Relaxed structures from a DFT study of the etch step *TaCl4 + *Cl → TaCl5(g) (the Ta is an adatom, and takes Cl from the terrace) on Ta(110) with 0.8 Cl per nm² on its terrace

They can include metastable forms and reference structures, such as a clean host or a free molecule. Learned potentials proposed many of the starting structures, and made any amorphous part.

A slab (Cl5Ta65), relaxed in r2SCAN+rVV10 with the first 32 atoms held:
70
Lattice="11.4097 0 0 -3.8032 10.7572 0 0 0 22.5" pbc="T T F"
Ta 0.951 1.345 6
Ta 3.803 1.345 6
Ta 6.656 1.345 6
Ta 9.508 1.345 6
Ta 0 4.034 6
Ta 2.852 4.034 6
Ta 5.705 4.034 6
Ta 8.557 4.034 6
Ta -0.951 6.723 6
Ta 1.902 6.723 6
Ta 4.754 6.723 6
Ta 7.606 6.723 6
Ta -1.902 9.412 6
Ta 0.951 9.412 6
Ta 3.803 9.412 6
Ta 6.656 9.412 6
Ta 0 0 8.329
Ta 2.852 0 8.329
Ta 5.705 0 8.329
Ta 8.557 0 8.329
Ta -0.951 2.689 8.329
Ta 1.902 2.689 8.329
Ta 4.754 2.689 8.329
Ta 7.606 2.689 8.329
Ta -1.902 5.379 8.329
Ta 0.951 5.379 8.329
Ta 3.803 5.379 8.329
Ta 6.656 5.379 8.329
Ta -2.852 8.068 8.329
Ta 0 8.068 8.329
Ta 2.852 8.068 8.329
Ta 5.705 8.068 8.329
Ta 3.801 1.349 10.636
Ta 6.673 1.342 10.648
Ta 9.519 1.346 10.629
Ta 0.939 1.362 10.632
Ta 2.809 3.978 10.558
Ta 8.577 4.025 10.639
Ta 1.879 6.718 10.632
Ta 4.789 6.758 10.595
Ta -1.914 9.433 10.644
Ta 3.81 9.436 10.617
Ta -0.011 4.047 10.661
Ta 5.731 4.015 10.681
Ta -0.957 6.723 10.697
Ta 7.605 6.711 10.691
Ta 0.944 9.423 10.691
Ta 6.643 9.423 10.661
Ta 3.76 5.252 12.64
Ta 2.891 8.108 12.828
Ta 5.728 0.03 12.941
Ta 11.387 0.039 12.909
Ta 2.756 0.104 12.895
Ta -0.921 2.688 12.899
Ta 1.899 2.712 12.908
Ta 7.731 2.652 12.905
Ta -1.871 5.317 12.921
Ta 8.459 8.173 12.867
Ta 4.767 10.742 12.886
Ta 4.752 2.618 12.958
Ta 0.013 8.036 12.997
Ta 5.658 8.056 13.002
Ta 1.007 5.377 13.098
Ta 6.609 5.375 13.066
Cl 6.289 3.455 14.821
Cl -1.684 7.089 14.784
Cl 0.403 9.856 14.771
Ta 3.555 6.449 14.857
Cl 5.922 6.879 15.307
Cl 1.426 5.689 15.662

A slab (Cl5Ta65), relaxed in r2SCAN+rVV10 with the first 32 atoms held:
70
Lattice="11.4097 0 0 -3.8032 10.7572 0 0 0 22.5" pbc="T T F"
Ta 0.951 1.345 6
Ta 3.803 1.345 6
Ta 6.656 1.345 6
Ta 9.508 1.345 6
Ta 0 4.034 6
Ta 2.852 4.034 6
Ta 5.705 4.034 6
Ta 8.557 4.034 6
Ta -0.951 6.723 6
Ta 1.902 6.723 6
Ta 4.754 6.723 6
Ta 7.606 6.723 6
Ta -1.902 9.412 6
Ta 0.951 9.412 6
Ta 3.803 9.412 6
Ta 6.656 9.412 6
Ta 0 0 8.329
Ta 2.852 0 8.329
Ta 5.705 0 8.329
Ta 8.557 0 8.329
Ta -0.951 2.689 8.329
Ta 1.902 2.689 8.329
Ta 4.754 2.689 8.329
Ta 7.606 2.689 8.329
Ta -1.902 5.379 8.329
Ta 0.951 5.379 8.329
Ta 3.803 5.379 8.329
Ta 6.656 5.379 8.329
Ta -2.852 8.068 8.329
Ta 0 8.068 8.329
Ta 2.852 8.068 8.329
Ta 5.705 8.068 8.329
Ta 0.938 1.336 10.613
Ta 3.801 1.344 10.6
Ta 9.51 1.36 10.624
Ta 2.867 4.036 10.65
Ta 8.562 4.028 10.638
Ta -0.943 6.723 10.644
Ta 4.754 6.716 10.627
Ta 7.623 6.714 10.608
Ta 6.658 9.419 10.64
Ta 6.664 1.343 10.652
Ta -0.006 4.029 10.65
Ta 5.725 4.015 10.667
Ta 1.888 6.726 10.673
Ta -1.902 9.407 10.687
Ta 0.946 9.41 10.664
Ta 3.789 9.425 10.674
Ta 1.857 2.664 12.839
Ta 5.775 8.116 12.845
Ta -0.003 0.045 12.909
Ta 5.662 0.04 12.893
Ta 2.903 0.091 12.945
Ta 8.587 0.082 12.92
Ta 4.726 2.598 12.915
Ta 7.666 2.648 12.892
Ta 10.442 2.662 12.909
Ta -1.844 5.334 12.882
Ta 3.788 5.293 12.893
Ta 0.93 5.379 12.933
Ta 6.721 5.43 12.942
Ta -0.043 8.076 12.877
Ta 8.525 7.955 12.953
Ta 2.784 8.097 12.98
Cl -2.192 9.606 14.733
Cl 5.387 4.196 14.829
Cl 2.471 6.353 14.934
Cl 4.242 9.17 14.874
Ta 4.993 6.727 14.952
Cl 6.343 6.937 16.839

A slab (Cl5Ta65), relaxed in r2SCAN+rVV10 with the first 32 atoms held:
70
Lattice="11.4097 0 0 -3.8032 10.7572 0 0 0 22.5" pbc="T T F"
Ta 0.951 1.345 6
Ta 3.803 1.345 6
Ta 6.656 1.345 6
Ta 9.508 1.345 6
Ta 0 4.034 6
Ta 2.852 4.034 6
Ta 5.705 4.034 6
Ta 8.557 4.034 6
Ta -0.951 6.723 6
Ta 1.902 6.723 6
Ta 4.754 6.723 6
Ta 7.606 6.723 6
Ta -1.902 9.412 6
Ta 0.951 9.412 6
Ta 3.803 9.412 6
Ta 6.656 9.412 6
Ta 0 0 8.329
Ta 2.852 0 8.329
Ta 5.705 0 8.329
Ta 8.557 0 8.329
Ta -0.951 2.689 8.329
Ta 1.902 2.689 8.329
Ta 4.754 2.689 8.329
Ta 7.606 2.689 8.329
Ta -1.902 5.379 8.329
Ta 0.951 5.379 8.329
Ta 3.803 5.379 8.329
Ta 6.656 5.379 8.329
Ta -2.852 8.068 8.329
Ta 0 8.068 8.329
Ta 2.852 8.068 8.329
Ta 5.705 8.068 8.329
Ta 3.793 1.329 10.605
Ta 6.667 1.336 10.645
Ta 0.94 1.352 10.611
Ta 9.507 1.36 10.634
Ta 2.868 4.028 10.645
Ta 5.715 3.992 10.629
Ta 4.77 6.695 10.599
Ta 7.635 6.734 10.626
Ta 0.952 9.409 10.647
Ta 6.676 9.432 10.612
Ta 0.004 4.037 10.662
Ta 8.564 4.031 10.667
Ta -0.942 6.707 10.65
Ta 1.893 6.727 10.699
Ta -1.894 9.415 10.687
Ta 3.792 9.417 10.676
Ta 1.881 2.665 12.831
Ta -0.031 8.066 12.82
Ta 5.779 8.12 12.766
Ta 5.657 0.022 12.881
Ta -0.011 0.057 12.903
Ta 8.567 0.066 12.926
Ta 4.73 2.58 12.907
Ta 7.663 2.607 12.906
Ta 10.445 2.685 12.903
Ta 3.849 5.299 12.908
Ta 6.73 5.353 12.918
Ta 2.876 0.068 12.976
Ta -1.814 5.345 12.961
Ta 0.949 5.373 12.96
Ta 2.819 8.09 13.02
Ta 8.528 8.045 13.061
Ta 5.201 6.618 14.831
Cl -2.385 9.803 14.827
Cl 5.545 4.055 14.876
Cl 4.433 9.078 14.898
Cl 2.626 6.367 14.993
Cl 7.973 6.363 15.011

A slab (Cl5Ta65), relaxed in r2SCAN+rVV10 with the first 32 atoms held:
70
Lattice="11.4097 0 0 -3.8032 10.7572 0 0 0 22.5" pbc="T T F"
Ta 0.951 1.345 6
Ta 3.803 1.345 6
Ta 6.656 1.345 6
Ta 9.508 1.345 6
Ta 0 4.034 6
Ta 2.852 4.034 6
Ta 5.705 4.034 6
Ta 8.557 4.034 6
Ta -0.951 6.723 6
Ta 1.902 6.723 6
Ta 4.754 6.723 6
Ta 7.606 6.723 6
Ta -1.902 9.412 6
Ta 0.951 9.412 6
Ta 3.803 9.412 6
Ta 6.656 9.412 6
Ta 0 0 8.329
Ta 2.852 0 8.329
Ta 5.705 0 8.329
Ta 8.557 0 8.329
Ta -0.951 2.689 8.329
Ta 1.902 2.689 8.329
Ta 4.754 2.689 8.329
Ta 7.606 2.689 8.329
Ta -1.902 5.379 8.329
Ta 0.951 5.379 8.329
Ta 3.803 5.379 8.329
Ta 6.656 5.379 8.329
Ta -2.852 8.068 8.329
Ta 0 8.068 8.329
Ta 2.852 8.068 8.329
Ta 5.705 8.068 8.329
Ta 0.945 1.333 10.624
Ta 3.803 1.345 10.647
Ta 9.508 1.345 10.593
Ta 6.662 1.357 10.624
Ta 8.548 4.024 10.624
Ta 7.606 6.723 10.647
Ta 6.665 9.422 10.624
Ta 0.001 4.035 10.655
Ta 2.861 4.02 10.666
Ta 5.7 4.037 10.652
Ta -0.967 6.727 10.666
Ta 1.902 6.723 10.651
Ta 4.77 6.72 10.666
Ta -1.897 9.41 10.652
Ta 0.942 9.427 10.666
Ta 3.802 9.411 10.655
Ta 8.592 0.05 12.859
Ta 11.407 0.002 12.894
Ta 2.8 0.052 12.897
Ta 5.723 0.08 12.911
Ta 1.884 2.61 12.911
Ta 4.806 2.638 12.896
Ta 10.424 2.64 12.859
Ta 7.609 2.688 12.894
Ta 0.885 5.286 12.9
Ta 6.721 5.347 12.896
Ta 9.439 5.335 12.911
Ta 5.774 8.112 12.911
Ta 8.491 8.1 12.896
Ta 2.918 8.161 12.9
Ta 3.84 5.352 12.973
Ta -0.037 8.094 12.973
Cl 2.443 4.224 14.883
Cl -0.635 6.401 14.883
Ta 1.902 6.723 14.927
Cl 4.438 7.046 14.883
Cl 1.36 9.222 14.883
Cl 1.896 6.724 17.304
